Relaxed structures from a DFT study of W(C6H6)2 adsorbed on W(110)

They can include metastable forms and reference structures, such as a clean host or a free molecule. Learned potentials proposed many of the starting structures, and made any amorphous part.

A slab (C12H12W101), relaxed in rev-vdW-DF2 with the first 50 atoms held:
125
Lattice="13.7347 0 0 -4.5782 12.9492 0 0 0 25" pbc="T T F"
W 0 0 6
W 2.747 0 6
W 5.494 0 6
W 8.241 0 6
W 10.988 0 6
W -0.916 2.59 6
W 1.831 2.59 6
W 4.578 2.59 6
W 7.325 2.59 6
W 10.072 2.59 6
W -1.831 5.18 6
W 0.916 5.18 6
W 3.663 5.18 6
W 6.41 5.18 6
W 9.156 5.18 6
W -2.747 7.769 6
W 0 7.769 6
W 2.747 7.769 6
W 5.494 7.769 6
W 8.241 7.769 6
W -3.663 10.359 6
W -0.916 10.359 6
W 1.831 10.359 6
W 4.578 10.359 6
W 7.325 10.359 6
W 0.916 1.295 8.243
W 3.663 1.295 8.243
W 6.41 1.295 8.243
W 9.157 1.295 8.243
W 11.903 1.295 8.243
W 0 3.885 8.243
W 2.747 3.885 8.243
W 5.494 3.885 8.243
W 8.241 3.885 8.243
W 10.988 3.885 8.243
W -0.916 6.475 8.243
W 1.831 6.475 8.243
W 4.578 6.475 8.243
W 7.325 6.475 8.243
W 10.072 6.475 8.243
W -1.831 9.064 8.243
W 0.916 9.064 8.243
W 3.663 9.064 8.243
W 6.409 9.064 8.243
W 9.157 9.064 8.243
W -2.747 11.654 8.243
W 0 11.654 8.243
W 2.747 11.654 8.243
W 5.494 11.654 8.243
W 8.241 11.654 8.243
W 5.49 0.004 10.483
W 10.983 0.004 10.501
W 13.727 0.007 10.49
W -0.913 2.595 10.48
W 1.831 2.588 10.487
W 4.577 2.592 10.483
W 7.333 2.584 10.489
W 10.082 2.583 10.498
W 0.915 5.18 10.492
W 3.662 5.18 10.491
W 6.407 5.18 10.482
W 9.152 5.182 10.483
W 11.897 5.179 10.491
W -2.748 7.77 10.488
W 0 7.77 10.492
W 2.746 7.77 10.492
W 5.495 7.77 10.487
W 8.243 7.771 10.483
W -3.66 10.357 10.482
W -0.916 10.36 10.488
W 1.83 10.365 10.491
W 4.574 10.355 10.479
W 7.316 10.365 10.49
W -1.832 12.947 10.483
W 3.672 12.943 10.498
W 0.938 1.301 12.635
W 6.377 1.297 12.639
W 0.01 3.896 12.643
W 8.228 3.915 12.639
W 10.987 3.916 12.633
W 6.411 9.04 12.635
W 3.655 9.051 12.643
W 2.716 11.645 12.632
W 8.289 11.619 12.644
W 3.66 1.298 12.658
W 9.102 1.335 12.743
W 11.904 1.297 12.734
W 2.75 3.891 12.658
W 5.489 3.888 12.655
W -0.912 6.483 12.661
W 1.83 6.476 12.671
W 4.574 6.469 12.658
W 7.321 6.476 12.658
W 10.066 6.485 12.659
W -1.833 9.065 12.658
W 0.908 9.058 12.661
W 9.155 9.059 12.656
W -2.743 11.657 12.655
W -0.012 11.657 12.659
W 5.491 11.652 12.732
C 7.09 12.464 14.545
H 7.974 11.836 14.843
C 10.639 1.797 14.949
C 11.828 0.942 14.998
C 5.795 11.84 14.993
C 4.595 12.678 14.965
C 9.303 1.189 15.058
H 12.809 1.358 15.242
H 10.732 2.859 15.204
H 5.732 10.779 15.249
H 3.623 12.236 15.212
H 8.449 1.797 15.362
W 10.561 0.302 16.738
H 8.027 11.619 18.266
H 12.986 1.156 18.386
H 5.674 10.704 18.383
C 7.182 12.297 18.373
C 11.972 0.76 18.463
C 9.535 1.127 18.502
C 10.876 1.653 18.536
H 8.684 1.808 18.506
H 11.043 2.731 18.541
C 5.842 11.779 18.452
H 3.724 12.261 18.567
C 4.74 12.658 18.562

A slab (C12H12W101), relaxed in rev-vdW-DF2 with the first 50 atoms held:
125
Lattice="13.7347 0 0 -4.5782 12.9492 0 0 0 25" pbc="T T F"
W 0 0 6
W 2.747 0 6
W 5.494 0 6
W 8.241 0 6
W 10.988 0 6
W -0.916 2.59 6
W 1.831 2.59 6
W 4.578 2.59 6
W 7.325 2.59 6
W 10.072 2.59 6
W -1.831 5.18 6
W 0.916 5.18 6
W 3.663 5.18 6
W 6.41 5.18 6
W 9.156 5.18 6
W -2.747 7.769 6
W 0 7.769 6
W 2.747 7.769 6
W 5.494 7.769 6
W 8.241 7.769 6
W -3.663 10.359 6
W -0.916 10.359 6
W 1.831 10.359 6
W 4.578 10.359 6
W 7.325 10.359 6
W 0.916 1.295 8.243
W 3.663 1.295 8.243
W 6.41 1.295 8.243
W 9.157 1.295 8.243
W 11.903 1.295 8.243
W 0 3.885 8.243
W 2.747 3.885 8.243
W 5.494 3.885 8.243
W 8.241 3.885 8.243
W 10.988 3.885 8.243
W -0.916 6.475 8.243
W 1.831 6.475 8.243
W 4.578 6.475 8.243
W 7.325 6.475 8.243
W 10.072 6.475 8.243
W -1.831 9.064 8.243
W 0.916 9.064 8.243
W 3.663 9.064 8.243
W 6.409 9.064 8.243
W 9.157 9.064 8.243
W -2.747 11.654 8.243
W 0 11.654 8.243
W 2.747 11.654 8.243
W 5.494 11.654 8.243
W 8.241 11.654 8.243
W 5.484 0.006 10.498
W 10.988 0.003 10.483
W 1.841 2.585 10.49
W 4.583 2.595 10.479
W 7.327 2.584 10.491
W 10.073 2.589 10.488
W 12.816 2.592 10.482
W -1.83 5.179 10.488
W 0.913 5.179 10.483
W 3.661 5.179 10.487
W 6.41 5.179 10.492
W 9.157 5.179 10.492
W -2.741 7.77 10.491
W 0.005 7.767 10.483
W 2.75 7.769 10.482
W 5.494 7.769 10.491
W 8.242 7.769 10.492
W -0.925 10.366 10.498
W 1.823 10.365 10.489
W 4.579 10.357 10.483
W 7.325 10.361 10.487
W 10.069 10.354 10.48
W -4.57 12.943 10.49
W -1.827 12.946 10.501
W 3.667 12.946 10.483
W 0.867 1.331 12.644
W 6.439 1.305 12.632
W 2.746 3.909 12.636
W 5.501 3.897 12.643
W -1.83 9.032 12.634
W 0.929 9.034 12.639
W 9.146 9.054 12.643
W 8.218 11.648 12.635
W 2.779 11.652 12.64
W 3.665 1.298 12.732
W 9.168 1.292 12.659
W 11.899 1.292 12.655
W 0.002 3.89 12.656
W 8.248 3.891 12.661
W 10.989 3.884 12.658
W -0.909 6.465 12.659
W 1.836 6.473 12.658
W 4.583 6.48 12.658
W 7.327 6.474 12.671
W 10.069 6.466 12.661
W 3.667 9.061 12.655
W 6.406 9.059 12.659
W 0.053 11.613 12.745
W -2.747 11.653 12.733
W 5.496 11.651 12.658
C 2.063 0.482 14.546
H 1.179 1.113 14.843
C -1.489 11.147 14.927
C 4.555 0.265 14.983
C 3.359 1.104 14.991
C -2.679 12.004 14.995
C -0.154 11.754 15.062
H 5.528 0.706 15.228
H -1.584 10.087 15.19
H -3.661 11.584 15.228
H 3.418 2.161 15.263
H 0.698 11.142 15.363
W -1.422 12.631 16.738
H 1.253 1.481 18.267
C 2.031 0.726 18.376
H 3.685 2.174 18.4
H -3.936 11.997 18.353
C -2.89 12.293 18.449
C 3.416 1.118 18.453
H -2.15 10.239 18.491
H 0.286 10.939 18.518
C -1.883 11.295 18.497
C -0.497 11.697 18.512
C 4.426 0.134 18.591
H 5.475 0.433 18.607

A slab (C12H12W101), relaxed in rev-vdW-DF2 with the first 50 atoms held:
125
Lattice="13.7347 0 0 -4.5782 12.9492 0 0 0 25" pbc="T T F"
W 0 0 6
W 2.747 0 6
W 5.494 0 6
W 8.241 0 6
W 10.988 0 6
W -0.916 2.59 6
W 1.831 2.59 6
W 4.578 2.59 6
W 7.325 2.59 6
W 10.072 2.59 6
W -1.831 5.18 6
W 0.916 5.18 6
W 3.663 5.18 6
W 6.41 5.18 6
W 9.156 5.18 6
W -2.747 7.769 6
W 0 7.769 6
W 2.747 7.769 6
W 5.494 7.769 6
W 8.241 7.769 6
W -3.663 10.359 6
W -0.916 10.359 6
W 1.831 10.359 6
W 4.578 10.359 6
W 7.325 10.359 6
W 0.916 1.295 8.243
W 3.663 1.295 8.243
W 6.41 1.295 8.243
W 9.157 1.295 8.243
W 11.903 1.295 8.243
W 0 3.885 8.243
W 2.747 3.885 8.243
W 5.494 3.885 8.243
W 8.241 3.885 8.243
W 10.988 3.885 8.243
W -0.916 6.475 8.243
W 1.831 6.475 8.243
W 4.578 6.475 8.243
W 7.325 6.475 8.243
W 10.072 6.475 8.243
W -1.831 9.064 8.243
W 0.916 9.064 8.243
W 3.663 9.064 8.243
W 6.409 9.064 8.243
W 9.157 9.064 8.243
W -2.747 11.654 8.243
W 0 11.654 8.243
W 2.747 11.654 8.243
W 5.494 11.654 8.243
W 8.241 11.654 8.243
W 0 0 10.491
W 8.238 0.006 10.487
W 10.985 0.002 10.49
W 1.828 2.585 10.48
W 4.567 2.597 10.495
W 7.312 2.599 10.491
W 10.066 2.591 10.487
W 12.814 2.592 10.487
W 0.926 5.17 10.495
W 3.663 5.18 10.501
W 6.399 5.189 10.495
W 9.16 5.177 10.479
W 11.899 5.182 10.479
W -2.741 7.769 10.487
W 0.013 7.76 10.491
W 2.758 7.763 10.495
W 5.497 7.775 10.48
W 8.246 7.767 10.487
W -3.66 10.357 10.49
W -0.913 10.354 10.487
W 1.828 10.362 10.479
W 4.574 10.363 10.487
W 7.325 10.36 10.491
W -1.827 12.945 10.487
W 0.919 12.946 10.479
W 3.657 1.237 12.619
W 0.898 1.27 12.642
W 6.401 1.286 12.647
W -0.052 3.859 12.619
W 8.247 3.896 12.647
W -0.922 6.464 12.647
W 7.378 6.5 12.619
W 0.924 9.074 12.647
W 3.669 9.123 12.618
W 6.427 9.09 12.641
W 9.154 1.297 12.66
W 11.891 1.286 12.659
W 2.735 3.865 12.731
W 5.5 3.882 12.713
W 10.976 3.882 12.657
W 1.825 6.478 12.712
W 4.591 6.494 12.73
W 10.084 6.477 12.657
W -1.829 9.062 12.66
W 9.169 9.073 12.659
W -2.751 11.639 12.659
W 0.002 11.642 12.657
W 2.745 11.667 12.657
W 5.498 11.669 12.659
W 8.241 11.654 12.674
C 4.284 3.842 14.849
C 5.135 5.069 14.84
C 2.192 5.293 14.84
C 3.044 6.52 14.845
C 2.82 3.967 15.058
C 4.507 6.396 15.056
H 4.741 2.905 15.172
H 6.172 4.969 15.169
H 1.156 5.394 15.169
H 2.586 7.458 15.169
H 2.211 3.091 15.284
H 5.116 7.273 15.28
W 3.663 5.185 16.674
H 4.792 2.941 18.4
C 4.299 3.913 18.412
C 5.092 5.129 18.386
H 6.18 5.071 18.367
H 1.148 5.315 18.37
C 2.236 5.256 18.388
C 3.03 6.473 18.399
H 2.537 7.445 18.378
H 2.298 3.088 18.508
C 2.893 4.005 18.528
C 4.436 6.382 18.515
H 5.031 7.299 18.485

A slab (C12H12W101), relaxed in rev-vdW-DF2 with the first 50 atoms held:
125
Lattice="13.7347 0 0 -4.5782 12.9492 0 0 0 25" pbc="T T F"
W 0 0 6
W 2.747 0 6
W 5.494 0 6
W 8.241 0 6
W 10.988 0 6
W -0.916 2.59 6
W 1.831 2.59 6
W 4.578 2.59 6
W 7.325 2.59 6
W 10.072 2.59 6
W -1.831 5.18 6
W 0.916 5.18 6
W 3.663 5.18 6
W 6.41 5.18 6
W 9.156 5.18 6
W -2.747 7.769 6
W 0 7.769 6
W 2.747 7.769 6
W 5.494 7.769 6
W 8.241 7.769 6
W -3.663 10.359 6
W -0.916 10.359 6
W 1.831 10.359 6
W 4.578 10.359 6
W 7.325 10.359 6
W 0.916 1.295 8.243
W 3.663 1.295 8.243
W 6.41 1.295 8.243
W 9.157 1.295 8.243
W 11.903 1.295 8.243
W 0 3.885 8.243
W 2.747 3.885 8.243
W 5.494 3.885 8.243
W 8.241 3.885 8.243
W 10.988 3.885 8.243
W -0.916 6.475 8.243
W 1.831 6.475 8.243
W 4.578 6.475 8.243
W 7.325 6.475 8.243
W 10.072 6.475 8.243
W -1.831 9.064 8.243
W 0.916 9.064 8.243
W 3.663 9.064 8.243
W 6.409 9.064 8.243
W 9.157 9.064 8.243
W -2.747 11.654 8.243
W 0 11.654 8.243
W 2.747 11.654 8.243
W 5.494 11.654 8.243
W 8.241 11.654 8.243
W 5.485 0.003 10.478
W 10.972 0.011 10.51
W 13.714 0.009 10.5
W -0.907 2.607 10.465
W 1.841 2.587 10.478
W 4.583 2.591 10.482
W 7.346 2.58 10.5
W 10.088 2.578 10.513
W -1.836 5.194 10.481
W 0.923 5.185 10.486
W 3.67 5.178 10.49
W 6.419 5.173 10.492
W 9.157 5.176 10.493
W -0.002 7.77 10.493
W 2.749 7.768 10.492
W 5.501 7.765 10.49
W 8.241 7.77 10.491
W 10.981 7.773 10.49
W 4.582 10.344 10.479
W -0.923 10.361 10.49
W 1.824 10.354 10.485
W 7.325 10.362 10.493
W 10.063 10.366 10.492
W -1.836 12.948 10.482
W 3.654 12.933 10.466
W 0.947 1.318 12.637
W 6.38 1.272 12.638
W 0.055 3.917 12.605
W 2.692 11.622 12.606
W 5.472 11.625 12.647
W 3.663 1.295 12.657
W 2.768 3.887 12.657
W 5.503 3.874 12.656
W 8.227 3.886 12.671
W 11.01 3.914 12.65
W -0.915 6.491 12.652
W 1.837 6.483 12.668
W 4.583 6.469 12.658
W 7.333 6.465 12.663
W 10.069 6.485 12.657
W 3.661 9.048 12.651
W -1.837 9.07 12.658
W 0.91 9.055 12.668
W 6.413 9.054 12.656
W 9.149 9.075 12.663
W -2.756 11.665 12.656
W -0.021 11.652 12.657
W 8.254 11.654 12.673
W 9.08 1.245 12.779
W 11.98 1.348 12.774
C 11.468 0.089 14.71
C 11.119 2.614 14.686
C 5.384 12.886 14.681
C 9.619 2.459 14.754
C 9.099 1.101 15.065
C 11.987 1.446 15.056
H 11.513 3.579 15.056
H 4.995 11.917 15.05
H 7.463 12.189 15.118
H 9.048 3.307 15.161
H 8.037 0.941 15.27
H 13.049 1.603 15.258
W 10.55 1.253 16.673
H 4.949 11.882 18.321
H 7.477 12.158 18.323
C 5.387 12.88 18.349
C 11.414 0.089 18.356
C 9.7 2.376 18.389
C 11.149 2.535 18.377
H 9.058 3.256 18.381
H 11.586 3.532 18.37
H 8.059 0.961 18.488
C 9.145 1.078 18.515
C 11.969 1.383 18.507
H 13.055 1.5 18.474
